Relaxed structures from a DFT study of the reaction O-H* + O-SiHCl2* → (O)2SiHCl* + HCl (later ligand exchange; following O-H* + SiHCl3 → O-SiHCl2* + HCl; the grafted Si is bonded to one O of the surface) on hydroxylated α-Al2O3(0001), with 15.3 bridging OH per nm²

They can include metastable forms and reference structures, such as a clean host or a free molecule. Learned potentials proposed many of the starting structures, and made any amorphous part.

A slab (Al49ClH20O84Si), relaxed in r2SCAN+rVV10 with the first 35 atoms held:
155
Lattice="12.5758 0 0 -6.2879 10.891 0 0 0 22.5" pbc="T T F"
Al 0.001 0 6
Al 8.085 1.556 6
Al 3.594 3.112 6
Al -0.897 4.668 6
Al 7.187 6.224 6
Al 2.696 7.78 6
Al -1.796 9.335 6
O 11.002 0.59 6.137
O 1.299 1.069 6.137
O 3.871 1.453 6.137
O 6.511 2.146 6.137
O 9.383 2.625 6.137
O -0.621 3.009 6.137
O 2.019 3.702 6.137
O 4.892 4.181 6.137
O 7.464 4.565 6.137
O -2.472 5.258 6.137
O 0.401 5.737 6.137
O 2.972 6.121 6.137
O 5.612 6.814 6.137
O -4.091 7.293 6.137
O -1.519 7.677 6.137
O 1.121 8.369 6.137
O 3.994 8.848 6.137
O 6.565 9.233 6.137
O -3.37 9.925 6.137
O -0.498 10.404 6.137
O 2.074 10.788 6.137
Al 5.39 1.038 7.002
Al 0.899 2.594 7.002
Al 8.984 4.149 7.002
Al 4.492 5.705 7.002
Al 0.001 7.261 7.002
Al -4.49 8.817 7.002
Al 3.594 10.373 7.002
Al 2.696 0.518 7.281
Al 10.778 2.074 7.28
Al 6.291 3.63 7.283
Al 1.798 5.189 7.278
Al -2.695 6.742 7.28
Al 5.392 8.297 7.28
Al 0.899 9.857 7.281
O 4.275 0.071 8.287
O 6.787 0.56 8.279
O 9.597 0.931 8.278
O -0.214 1.619 8.277
O 2.297 2.116 8.285
O 5.105 2.49 8.285
O 7.869 3.174 8.28
O 10.382 3.668 8.273
O 0.615 4.046 8.283
O 3.375 4.732 8.284
O 5.89 5.222 8.278
O 8.701 5.598 8.277
O -1.116 6.293 8.274
O 1.402 6.786 8.279
O 4.206 7.153 8.278
O 6.976 7.843 8.275
O -3.089 8.342 8.276
O -0.281 8.716 8.284
O 2.475 9.4 8.281
O 4.991 9.892 8.274
O -4.772 10.27 8.276
Al -0.908 4.669 9.144
Al 6.289 10.885 9.143
Al 8.085 1.555 9.156
Al 3.599 3.11 9.156
Al 7.193 6.219 9.157
Al 2.699 7.783 9.153
Al -1.796 9.34 9.158
Al 5.391 1.04 9.624
Al 0.889 2.586 9.602
Al 8.979 4.145 9.618
Al 4.503 5.703 9.605
Al -0.011 7.282 9.604
Al -4.483 8.809 9.608
Al 3.586 10.373 9.612
O 0.203 5.654 10.442
O 5.808 6.706 10.438
O 6.568 9.454 10.445
O 8.359 0.117 10.464
O 11.187 0.471 10.464
O 1.108 0.965 10.471
O 3.864 1.685 10.487
O 6.69 2.037 10.473
O 9.204 2.514 10.464
O -0.622 3.221 10.457
O 2.209 3.594 10.47
O 4.687 4.083 10.485
O 7.464 4.782 10.462
O -2.28 5.139 10.462
O 2.973 6.335 10.468
O 8.31 7.182 10.462
O -1.523 7.908 10.463
O 1.309 8.238 10.493
O 3.807 8.735 10.454
O -3.184 9.816 10.466
O -0.681 10.299 10.476
Al 1.766 5.2 11.267
Al 2.69 0.514 11.381
Al 10.783 2.066 11.395
Al 6.29 3.637 11.425
Al -2.685 6.74 11.393
Al 5.414 8.288 11.353
Al 0.909 9.849 11.405
Al 8.064 1.58 11.727
Al 3.587 3.148 11.742
Al -0.918 4.677 11.721
Al 7.18 6.221 11.737
Al 2.693 7.789 11.743
Al -1.813 9.363 11.735
Al 6.252 10.872 11.711
O 0.662 4.319 12.521
O 4.278 7.314 12.523
O -4.768 10.441 12.549
O 4.049 0.005 12.627
O 6.938 0.438 12.603
O 9.607 1.096 12.567
O 2.374 2.045 12.612
O 5.096 2.67 12.612
O 7.656 3.09 12.617
O -2.006 3.538 12.617
O 6.056 5.106 12.605
H 5.166 5.481 12.64
O 8.727 5.753 12.551
O -1.309 6.204 12.607
O 6.784 7.765 12.599
O -2.941 8.227 12.609
H 7.553 8.358 12.622
O -0.27 8.866 12.574
O 2.285 9.308 12.631
O 5.135 9.747 12.59
H 4.797 0.626 12.677
O -0.443 1.473 12.656
H 0.405 1.921 12.736
H 1.04 3.456 12.714
H 8.374 3.738 12.69
O 3.173 4.614 12.736
O 1.708 6.603 12.749
H -0.571 6.83 12.676
H 3.032 9.93 12.664
H 4.444 7.577 13.429
H 5.518 9.47 13.426
H 7.283 0.194 13.464
H 9.768 1.355 13.474
H 2.722 1.787 13.472
H 5.307 3.064 13.462
H -1.628 3.304 13.469
H 8.858 5.919 13.483
H -2.585 7.938 13.453
H -0.085 9.08 13.489
H -4.566 10.574 13.474
Si 2.506 5.633 13.797
H 3.486 6.329 14.647
Cl 1.394 4.763 15.319

A slab (Al49ClH20O84Si), relaxed in r2SCAN+rVV10 with the first 35 atoms held:
155
Lattice="12.5758 0 0 -6.2879 10.891 0 0 0 22.5" pbc="T T F"
Al 0.001 0 6
Al 8.085 1.556 6
Al 3.594 3.112 6
Al -0.897 4.668 6
Al 7.187 6.224 6
Al 2.696 7.78 6
Al -1.796 9.335 6
O 11.002 0.59 6.137
O 1.299 1.069 6.137
O 3.871 1.453 6.137
O 6.511 2.146 6.137
O 9.383 2.625 6.137
O -0.621 3.009 6.137
O 2.019 3.702 6.137
O 4.892 4.181 6.137
O 7.464 4.565 6.137
O -2.472 5.258 6.137
O 0.401 5.737 6.137
O 2.972 6.121 6.137
O 5.612 6.814 6.137
O -4.091 7.293 6.137
O -1.519 7.677 6.137
O 1.121 8.369 6.137
O 3.994 8.848 6.137
O 6.565 9.233 6.137
O -3.37 9.925 6.137
O -0.498 10.404 6.137
O 2.074 10.788 6.137
Al 5.39 1.038 7.002
Al 0.899 2.594 7.002
Al 8.984 4.149 7.002
Al 4.492 5.705 7.002
Al 0.001 7.261 7.002
Al -4.49 8.817 7.002
Al 3.594 10.373 7.002
Al 2.695 0.517 7.28
Al 10.778 2.075 7.282
Al 6.291 3.63 7.28
Al 1.796 5.189 7.279
Al -2.695 6.743 7.28
Al 5.39 8.299 7.282
Al 0.9 9.855 7.282
O 4.276 0.066 8.281
O 6.79 0.559 8.28
O 9.598 0.933 8.281
O -0.218 1.624 8.286
O 2.297 2.113 8.274
O 5.109 2.487 8.274
O 7.871 3.176 8.282
O 10.386 3.665 8.279
O 0.611 4.045 8.282
O 3.374 4.733 8.281
O 5.891 5.227 8.275
O 8.701 5.599 8.275
O -1.111 6.289 8.281
O 1.401 6.786 8.283
O 4.207 7.156 8.28
O 6.968 7.845 8.277
O -3.095 8.34 8.273
O -0.281 8.715 8.279
O 2.477 9.403 8.285
O 4.99 9.895 8.281
O -4.778 10.269 8.277
Al 3.599 3.104 9.136
Al 7.19 6.223 9.149
Al 8.088 1.553 9.157
Al -0.904 4.666 9.156
Al 2.7 7.789 9.164
Al -1.799 9.334 9.151
Al 6.286 10.888 9.157
Al 5.392 1.032 9.613
Al 0.887 2.582 9.606
Al 8.982 4.146 9.614
Al 4.501 5.707 9.602
Al -0.004 7.274 9.608
Al -4.5 8.822 9.609
Al 3.592 10.376 9.623
O 4.706 4.068 10.449
O -1.531 7.908 10.443
O 8.361 0.121 10.471
O 11.185 0.487 10.477
O 1.11 0.96 10.464
O 3.865 1.675 10.457
O 6.697 2.033 10.467
O 9.204 2.523 10.475
O -0.594 3.246 10.502
O 2.19 3.579 10.455
O 7.459 4.788 10.458
O -2.28 5.138 10.452
O 0.229 5.635 10.465
O 2.973 6.353 10.456
O 5.795 6.701 10.463
O 8.289 7.187 10.452
O 1.305 8.247 10.488
O 3.801 8.743 10.476
O 6.558 9.457 10.462
O -3.191 9.817 10.461
O -0.684 10.297 10.472
Al 1.824 5.185 11.271
Al 2.689 0.514 11.388
Al 10.789 2.088 11.415
Al 6.292 3.627 11.385
Al -2.714 6.742 11.354
Al 5.388 8.298 11.392
Al 0.9 9.851 11.399
Al 12.548 0.02 11.73
Al 8.067 1.575 11.732
Al 3.581 3.113 11.7
Al -0.894 4.709 11.746
Al 7.156 6.242 11.723
Al -1.827 9.358 11.725
Al 2.664 7.785 11.772
O 3.17 4.66 12.534
O 8.699 5.76 12.548
O -1.354 6.262 12.54
O 6.932 0.442 12.607
O 9.609 1.118 12.582
O -0.414 1.542 12.641
O 2.422 2.022 12.587
O 5.109 2.655 12.562
O 7.657 3.1 12.626
O -2.012 3.579 12.628
O 6.027 5.108 12.601
H 3.904 5.296 12.602
H -0.68 6.961 12.577
O 4.229 7.313 12.555
O 6.764 7.765 12.621
O -2.969 8.233 12.59
H 7.525 8.37 12.645
O -0.283 8.858 12.558
O 2.264 9.319 12.64
O 5.132 9.779 12.608
O -4.771 10.44 12.564
O -2.229 10.883 12.623
H 4.814 0.603 12.654
H 0.362 2.122 12.695
H 8.403 3.723 12.652
O 1.613 6.644 12.716
H 3.023 9.925 12.669
O 0.614 4.416 12.782
H 2.755 1.768 13.45
H 6.405 4.833 13.439
H -2.611 7.946 13.434
H 7.283 0.16 13.455
H 9.767 1.365 13.493
H 5.276 2.895 13.473
H -1.626 3.327 13.471
H 8.905 5.983 13.456
H 4.392 7.483 13.482
H -0.093 8.992 13.487
H 5.496 9.498 13.45
H -4.585 10.643 13.48
Si 1.259 5.509 13.816
H 2.252 5.023 14.777
Cl -0.089 6.298 15.22
